Relaxed structures from a DFT study of a vacancy of Zn in InGaZnO4 (P2/m)

They can include metastable forms and reference structures, such as a clean host or a free molecule. Learned potentials proposed many of the starting structures, and made any amorphous part.

A periodic cell (Ga24In24O96Zn23, charge -2), relaxed in HSE06:
167
Lattice="-9.4983 3.2922 -8.6329 -2.0037 -9.8765 8.6329 -7.7547 6.5843 8.6329" pbc="T T T"
O -11.459 4.967 -5.434
O -8.593 3.314 -5.308
In -10.51 0 -4.493
In -7.629 1.635 -4.352
In -10.511 3.289 -4.342
O -6.654 -0.005 -3.324
O -12.405 3.3 -3.313
O -9.562 -1.631 -3.239
O -9.561 1.629 -3.232
Zn -12.432 -0.004 -1.381
Ga -9.561 -1.639 -1.31
Zn -6.702 -0.006 -1.336
Ga -9.555 1.638 -1.295
Zn -12.437 3.286 -1.328
Zn -6.692 3.282 -1.319
Zn -12.453 6.59 -1.306
Ga -3.795 1.629 -1.23
Ga -9.555 4.937 -1.242
Ga -15.302 8.222 -1.249
O -10.46 -3.28 -1.057
O -10.455 3.282 -1.062
O -10.464 -0.002 -1.047
O -4.738 0.004 -1.035
O -7.723 1.639 -0.95
O -7.734 -1.647 -0.944
O -13.449 1.63 -0.941
O -13.441 4.924 -0.919
O -9.546 -4.918 0.932
O -9.544 1.649 0.926
O -3.792 1.647 0.937
O -9.541 4.933 0.913
O -12.538 -3.283 1.047
O -6.818 -3.289 1.044
O -3.851 -1.658 0.989
O -9.554 -1.637 0.952
O -6.806 -0.008 1.028
O -12.534 3.281 1.036
O -6.795 3.285 1.02
O -15.279 4.902 0.972
O -12.535 6.587 1.048
O -15.282 8.273 0.984
Ga -1.963 -1.655 1.126
O -12.535 -0.001 1.059
O -1.02 0.027 1.098
Zn -16.358 6.587 1.146
Ga -13.446 -1.641 1.245
Ga -7.719 -1.645 1.249
Ga -13.444 1.642 1.244
Ga -13.449 4.933 1.239
Zn -10.563 -6.571 1.329
Ga -7.71 -4.935 1.258
Zn -10.562 -3.279 1.332
Zn -4.838 -3.294 1.339
Zn -10.555 0.011 1.335
Zn -4.822 -0.004 1.32
Ga -7.709 1.639 1.254
Zn -10.557 3.285 1.34
O -7.707 -4.937 3.206
O -7.702 -1.651 3.197
O -13.453 -1.642 3.194
O -1.98 -1.596 3.172
O -13.459 1.646 3.188
O -7.682 1.622 3.178
O -13.435 4.936 3.189
O -7.681 4.961 3.171
O -13.429 8.226 3.202
O -10.606 -3.285 3.325
O -4.88 -3.298 3.332
O -10.595 0.022 3.329
O -4.861 0.011 3.311
O -16.351 3.275 3.309
O -10.634 3.292 3.309
O -4.871 3.299 3.319
O -16.323 6.587 3.253
O -10.591 6.558 3.33
In -6.753 -6.593 4.329
In -9.631 -4.937 4.336
In -3.869 -4.948 4.283
In -12.508 -3.287 4.331
In -6.756 -3.293 4.336
In -15.385 -1.642 4.315
In -9.628 -1.635 4.321
In -3.87 -1.643 4.285
In -12.5 0.009 4.316
In -6.752 0.004 4.32
In -15.382 1.651 4.32
In -3.884 1.652 4.32
In -12.506 3.295 4.324
In -15.385 4.948 4.268
In -12.498 6.575 4.325
In -9.614 1.675 4.373
In -6.774 3.293 4.366
In -9.614 4.907 4.379
O -8.654 -6.597 5.324
O -2.906 -6.594 5.321
O -14.411 -3.281 5.331
O -8.656 -3.29 5.332
O -2.882 -3.296 5.276
O -14.406 0.005 5.315
O -8.644 -0.014 5.326
O -14.413 3.305 5.312
O -8.641 3.291 5.258
O -11.565 -4.937 5.443
O -5.801 -4.949 5.446
O -11.559 -1.64 5.445
O -5.798 -1.646 5.442
O -11.576 1.644 5.447
O -5.788 1.637 5.441
O -17.312 1.653 5.433
O -5.801 -8.242 5.456
O -11.57 4.94 5.453
Zn -2.946 -6.59 7.303
Zn -8.697 -3.283 7.324
Zn -14.449 0.007 7.308
Zn -8.692 0.055 7.312
Zn -14.452 3.298 7.303
Zn -8.691 6.535 7.313
Ga -5.799 -4.945 7.386
Ga -11.556 -1.635 7.399
Ga -5.797 -1.642 7.386
Ga -17.312 1.648 7.379
Ga -11.555 1.651 7.394
Ga -5.801 1.664 7.387
Ga -11.553 4.932 7.399
O -6.71 -6.59 7.59
O -12.465 -3.29 7.583
O -6.707 -3.296 7.581
O -18.206 0.005 7.588
O -12.488 -0.005 7.596
O -6.7 0.001 7.585
O -12.485 3.291 7.586
O -3.956 -8.226 7.715
O -9.714 -4.941 7.688
O -3.955 -4.93 7.701
O -15.452 -1.627 7.717
O -9.714 -1.642 7.703
O -15.471 1.65 7.693
O -6.568 3.298 7.671
O -9.788 1.544 7.797
O -9.787 5.05 7.803
O -5.784 -1.659 9.55
O -5.791 -4.945 9.563
O -11.548 -1.654 9.568
O -11.605 1.653 9.625
O -8.788 -3.295 9.652
O -14.553 0.012 9.697
O -8.773 -0.022 9.716
Ga -9.717 1.659 9.754
Ga -3.947 -8.231 9.875
Ga -9.702 -4.939 9.884
Ga -15.458 -1.641 9.881
Ga -9.699 -1.641 9.867
Zn -6.813 -0.009 9.949
O -8.825 3.293 9.875
Zn -6.821 -6.589 9.968
Zn -12.561 -3.3 9.978
Zn -6.811 -3.294 9.95
Zn -12.571 -0.002 9.961
O -9.712 -1.664 11.819
O -9.735 1.596 11.801
O -6.852 -3.286 11.934
O -12.619 -0.026 11.956
In -8.757 -3.294 12.943
In -8.767 0.003 12.914
In -11.63 -1.661 12.958
O -10.645 -3.285 13.961
O -7.79 -4.916 14.068

A periodic cell (Ga24In24O96Zn23, charge -2), relaxed in DD-r2SCAN (24.7% exact exchange):
167
Lattice="-9.4467 3.2725 -8.5453 -1.9887 -9.8174 8.5453 -7.7065 6.545 8.5453" pbc="T T T"
O -11.394 4.939 -5.376
O -8.545 3.296 -5.252
In -10.45 0.001 -4.445
In -7.586 1.627 -4.302
In -10.451 3.272 -4.291
O -6.617 -0.004 -3.281
O -12.335 3.281 -3.271
O -9.509 -1.618 -3.197
O -9.508 1.618 -3.192
Zn -12.358 -0.003 -1.353
Ga -9.508 -1.626 -1.281
Zn -6.661 -0.004 -1.309
Ga -9.502 1.63 -1.269
Zn -12.364 3.267 -1.301
Zn -6.652 3.263 -1.292
Zn -12.38 6.551 -1.28
Ga -3.775 1.62 -1.207
Ga -9.501 4.909 -1.217
Ga -15.218 8.175 -1.223
O -10.399 -3.259 -1.036
O -10.404 0 -1.025
O -4.709 0.004 -1.014
O -10.395 3.264 -1.044
O -7.691 -1.636 -0.928
O -13.372 1.62 -0.926
O -7.679 1.631 -0.937
O -13.366 4.896 -0.904
O -9.488 -4.887 0.929
O -9.497 -1.626 0.946
O -9.486 1.641 0.92
O -3.768 1.64 0.934
O -9.483 4.903 0.91
O -12.465 -3.263 1.037
O -6.778 -3.268 1.035
O -3.824 -1.646 0.984
O -6.766 -0.005 1.021
O -12.459 3.262 1.028
O -6.755 3.267 1.012
O -15.188 4.874 0.969
O -12.461 6.547 1.04
O -15.192 8.223 0.979
Ga -1.947 -1.645 1.121
O -12.461 -0.001 1.05
O -1.014 0.027 1.088
Zn -16.265 6.548 1.141
Ga -7.662 -4.905 1.243
Ga -13.366 -1.631 1.232
Ga -7.671 -1.633 1.234
Ga -13.363 1.633 1.23
Ga -7.662 1.631 1.243
Ga -13.368 4.904 1.226
Zn -10.502 -6.531 1.312
Zn -10.502 -3.258 1.315
Zn -4.81 -3.274 1.321
Zn -10.495 0.014 1.319
Zn -4.795 -0.002 1.303
Zn -10.496 3.267 1.327
O -1.967 -1.583 3.142
O -7.636 4.93 3.146
O -7.66 -4.907 3.175
O -13.373 -1.631 3.164
O -7.655 -1.641 3.166
O -13.379 1.638 3.159
O -7.638 1.616 3.151
O -13.354 4.906 3.159
O -16.224 6.548 3.221
O -13.348 8.177 3.172
O -10.543 -3.264 3.292
O -4.85 -3.278 3.298
O -10.531 0.024 3.298
O -4.832 0.012 3.279
O -16.254 3.256 3.278
O -10.568 3.273 3.282
O -4.843 3.28 3.29
O -10.527 6.517 3.299
In -3.845 -4.918 4.244
In -3.846 -1.632 4.246
In -15.293 4.918 4.231
In -6.712 -6.553 4.29
In -9.573 -4.907 4.297
In -12.434 -3.266 4.293
In -6.715 -3.272 4.296
In -15.294 -1.631 4.277
In -9.57 -1.624 4.282
In -12.426 0.01 4.277
In -6.711 0.005 4.281
In -15.291 1.641 4.283
In -3.86 1.643 4.281
In -9.557 1.666 4.343
In -12.431 3.275 4.287
In -6.733 3.274 4.336
In -9.557 4.879 4.348
In -12.423 6.536 4.286
O -2.861 -3.276 5.229
O -8.589 3.272 5.223
O -8.601 -6.556 5.278
O -2.887 -6.553 5.277
O -14.325 -3.261 5.286
O -8.603 -3.27 5.286
O -14.319 0.005 5.271
O -8.59 -0.016 5.281
O -14.328 3.286 5.268
O -5.766 -8.192 5.409
O -11.495 -4.907 5.396
O -5.765 -4.919 5.398
O -11.49 -1.629 5.398
O -5.762 -1.636 5.394
O -17.21 1.644 5.388
O -11.51 1.634 5.401
O -5.751 1.625 5.395
O -11.504 4.911 5.408
Zn -2.924 -6.55 7.243
Zn -14.36 0.007 7.249
Zn -14.364 3.279 7.244
Ga -5.764 -4.916 7.323
Zn -8.642 -3.263 7.262
Ga -11.487 -1.624 7.335
Ga -5.762 -1.633 7.322
Zn -8.634 0.055 7.253
Ga -17.21 1.641 7.318
Ga -11.485 1.643 7.333
Ga -5.768 1.653 7.325
Ga -11.484 4.901 7.338
Zn -8.634 6.497 7.254
O -6.667 -6.551 7.522
O -12.389 -3.269 7.515
O -6.665 -3.277 7.514
O -18.097 0.008 7.523
O -12.41 -0.004 7.53
O -6.657 -0.001 7.518
O -12.411 3.272 7.52
O -3.931 -8.178 7.641
O -9.655 -4.91 7.614
O -3.931 -4.899 7.628
O -15.362 -1.617 7.645
O -9.655 -1.631 7.63
O -15.38 1.641 7.621
O -6.53 3.278 7.595
O -9.726 1.539 7.717
O -9.724 5.015 7.723
O -5.753 -4.915 9.473
O -11.475 -1.645 9.478
O -5.744 -1.649 9.46
O -11.53 1.643 9.532
O -8.734 -3.275 9.559
O -14.464 0.013 9.6
O -8.718 -0.021 9.618
Ga -9.653 1.65 9.662
Ga -3.919 -8.181 9.775
Ga -9.64 -4.91 9.786
Zn -6.77 -3.273 9.847
Ga -15.362 -1.631 9.78
Ga -9.636 -1.63 9.768
Zn -6.77 -0.008 9.846
O -8.77 3.274 9.785
Zn -6.78 -6.549 9.866
Zn -12.485 -3.281 9.876
Zn -12.495 -0.002 9.856
O -9.649 -1.653 11.702
O -9.674 1.584 11.683
O -6.807 -3.265 11.815
O -12.541 -0.026 11.836
In -8.701 -3.274 12.819
In -11.557 -1.651 12.832
In -8.71 0.003 12.791
O -10.577 -3.262 13.83
O -7.738 -4.884 13.936

A periodic cell (Ga24In24O96Zn23, charge -2), relaxed in r2SCAN:
167
Lattice="-9.5138 3.2959 -8.5977 -2.0024 -9.8877 8.5977 -7.7605 6.5918 8.5977" pbc="T T T"
O -11.474 4.973 -5.413
O -8.605 3.318 -5.291
In -10.523 0.001 -4.476
In -7.64 1.639 -4.325
In -10.525 3.295 -4.315
O -6.663 -0.004 -3.294
O -12.423 3.305 -3.283
O -9.576 -1.628 -3.214
O -9.575 1.628 -3.209
Zn -12.446 -0.002 -1.359
Ga -9.576 -1.638 -1.283
Zn -6.707 -0.005 -1.313
Ga -9.57 1.641 -1.272
Zn -12.453 3.292 -1.305
Zn -6.699 3.287 -1.296
Zn -12.467 6.598 -1.286
Ga -3.803 1.632 -1.211
Ga -9.57 4.944 -1.221
Ga -15.327 8.23 -1.224
O -10.478 -3.283 -1.038
O -10.484 0 -1.025
O -4.746 0.004 -1.015
O -10.474 3.288 -1.046
O -7.741 -1.648 -0.932
O -13.464 1.632 -0.929
O -7.73 1.642 -0.939
O -13.458 4.933 -0.908
O -9.558 -4.923 0.931
O -9.567 -1.638 0.945
O -9.556 1.653 0.921
O -3.797 1.651 0.938
O -9.554 4.938 0.914
O -12.547 -3.286 1.038
O -6.82 -3.291 1.036
O -3.853 -1.659 0.983
O -6.808 -0.006 1.021
O -12.542 3.286 1.027
O -6.797 3.29 1.012
O -15.298 4.91 0.97
O -12.544 6.594 1.042
O -15.302 8.281 0.98
Ga -1.959 -1.658 1.128
O -12.543 0 1.051
O -1.015 0.026 1.088
Zn -16.38 6.595 1.148
Ga -7.715 -4.941 1.246
Ga -13.459 -1.642 1.235
Ga -7.724 -1.645 1.237
Ga -13.456 1.645 1.234
Ga -7.715 1.642 1.245
Ga -13.462 4.939 1.231
Zn -10.576 -6.579 1.317
Zn -10.575 -3.282 1.319
Zn -4.843 -3.297 1.325
Zn -10.568 0.014 1.324
Zn -4.827 -0.003 1.307
Zn -10.57 3.29 1.332
O -7.715 -4.942 3.191
O -7.71 -1.652 3.181
O -13.468 -1.643 3.18
O -1.983 -1.592 3.157
O -7.693 1.628 3.167
O -13.474 1.65 3.175
O -13.449 4.941 3.176
O -7.691 4.965 3.161
O -16.335 6.595 3.232
O -13.444 8.235 3.188
O -10.617 -3.288 3.304
O -4.883 -3.301 3.311
O -10.604 0.025 3.31
O -4.866 0.012 3.291
O -16.369 3.28 3.292
O -10.642 3.297 3.295
O -4.878 3.304 3.303
O -10.6 6.564 3.313
In -6.759 -6.6 4.316
In -3.873 -4.953 4.274
In -9.641 -4.942 4.323
In -12.521 -3.289 4.318
In -6.763 -3.295 4.322
In -15.402 -1.643 4.303
In -9.638 -1.636 4.308
In -3.874 -1.643 4.275
In -12.513 0.011 4.303
In -6.758 0.005 4.306
In -15.398 1.653 4.308
In -3.887 1.655 4.307
In -12.518 3.298 4.316
In -15.401 4.953 4.26
In -12.51 6.582 4.313
In -9.623 1.679 4.369
In -6.782 3.298 4.361
In -9.623 4.913 4.374
O -8.662 -6.602 5.318
O -2.908 -6.6 5.317
O -14.426 -3.284 5.324
O -8.664 -3.293 5.325
O -2.879 -3.299 5.267
O -14.42 0.005 5.31
O -8.651 -0.015 5.321
O -14.43 3.309 5.308
O -8.65 3.295 5.271
O -5.806 -8.25 5.444
O -5.805 -4.953 5.435
O -11.575 -4.941 5.432
O -11.57 -1.641 5.434
O -5.802 -1.647 5.43
O -11.589 1.645 5.438
O -5.792 1.637 5.431
O -17.33 1.655 5.424
O -11.583 4.946 5.445
Zn -2.945 -6.597 7.292
Zn -8.704 -3.285 7.31
Zn -14.461 0.006 7.295
Zn -8.697 0.057 7.301
Zn -14.464 3.302 7.291
Zn -8.697 6.541 7.302
Ga -5.806 -4.95 7.372
Ga -11.569 -1.637 7.383
Ga -5.804 -1.642 7.37
Ga -17.333 1.651 7.367
Ga -11.564 1.654 7.384
Ga -5.811 1.668 7.375
Ga -11.563 4.937 7.388
O -6.72 -6.597 7.573
O -12.482 -3.292 7.567
O -6.717 -3.299 7.565
O -18.231 0.006 7.573
O -12.502 -0.005 7.581
O -6.711 0.001 7.569
O -12.502 3.295 7.57
O -6.594 3.302 7.645
O -3.956 -8.237 7.69
O -9.72 -4.945 7.665
O -3.955 -4.933 7.677
O -15.467 -1.63 7.693
O -9.72 -1.641 7.679
O -15.485 1.652 7.671
O -9.786 1.561 7.762
O -9.784 5.041 7.768
O -5.796 -4.95 9.527
O -11.558 -1.656 9.534
O -5.787 -1.66 9.516
O -8.789 -3.297 9.612
O -11.613 1.655 9.583
O -14.56 0.012 9.654
O -8.774 -0.02 9.67
Ga -9.719 1.662 9.722
Ga -3.944 -8.241 9.831
Ga -9.707 -4.944 9.841
Ga -15.469 -1.643 9.837
Ga -9.702 -1.641 9.825
Zn -6.826 -6.596 9.924
Zn -12.572 -3.304 9.934
Zn -6.816 -3.297 9.904
Zn -12.581 -0.002 9.913
Zn -6.817 -0.008 9.903
O -8.826 3.298 9.851
O -9.717 -1.664 11.771
O -9.744 1.593 11.751
O -6.854 -3.288 11.881
O -12.628 -0.025 11.901
In -8.761 -3.297 12.898
In -11.638 -1.663 12.91
In -8.771 0.003 12.873
O -10.651 -3.285 13.921
O -7.793 -4.92 14.025
